Relaxed crystal structures

TiFeB (Pnma), relaxed in PBEsol:
{"group": "Pnma", "cell": {"a": 5.808, "b": 3.071, "c": 6.833}, "sites": [["Ti", "4c", 0.0339, 0.25, 0.6756], ["Fe", "4c", 0.1473, 0.25, 0.0635], ["B", "4c", 0.7725, 0.25, 0.1284]]}

Ti2FeRuB2 (Pmn21), relaxed in PBEsol:
{"group": "Pmn2_1", "cell": {"a": 3.044, "b": 6.049, "c": 7.043}, "sites": [["Ti", "2a", 0, 0.794, 0.675], ["Ti", "2a", 0, 0.2721, 0.826], ["Fe", "2a", 0, 0.9105, 0.0703], ["Ru", "2a", 0, 0.3998, 0.4383], ["B", "2a", 0, 0.5211, 0.1401], ["B", "2a", 0, 0.0202, 0.3748]]}

TiBe2Zn (R-3m), relaxed in PBEsol:
{"group": "R-3m", "cell": {"a": 4.642, "c": 22.131}, "sites": [["Ti", "3a", 0, 0, 0], ["Ti", "6c", 0, 0, 0.1424], ["Zn", "3b", 0, 0, 0.5], ["Zn", "6c", 0, 0, 0.3352], ["Be", "18h", 0.5062, 0.4938, 0.0849]]}

Ti3Co2Ni2Be5 (C2/m), relaxed in PBEsol:
{"group": "C2/m", "cell": {"a": 7.811, "b": 4.44, "c": 7.86, "beta": 110.3}, "sites": [["Ti", "2a", 0, 0, 0], ["Ti", "4i", 0.1413, 0, 0.4293], ["Be", "2d", 0, 0.5, 0.5], ["Ni", "4i", 0.3294, 0, -0.0028], ["Co", "4i", 0.5959, 0, 0.2706], ["Be", "8j", 0.3347, 0.2464, 0.2462]]}

Ti2TcCoB2 (P21/m), relaxed in PBEsol:
{"group": "P2_1/m", "cell": {"a": 5.995, "b": 3.105, "c": 7.017, "beta": 90.27}, "sites": [["Ti", "2e", 0.0264, 0.25, 0.6892], ["Ti", "2e", 0.5335, 0.25, 0.8379], ["Co", "2e", 0.1491, 0.25, 0.0607], ["Tc", "2e", 0.6556, 0.25, 0.4358], ["B", "2e", 0.7741, 0.25, 0.1188], ["B", "2e", 0.2713, 0.25, 0.3501]]}
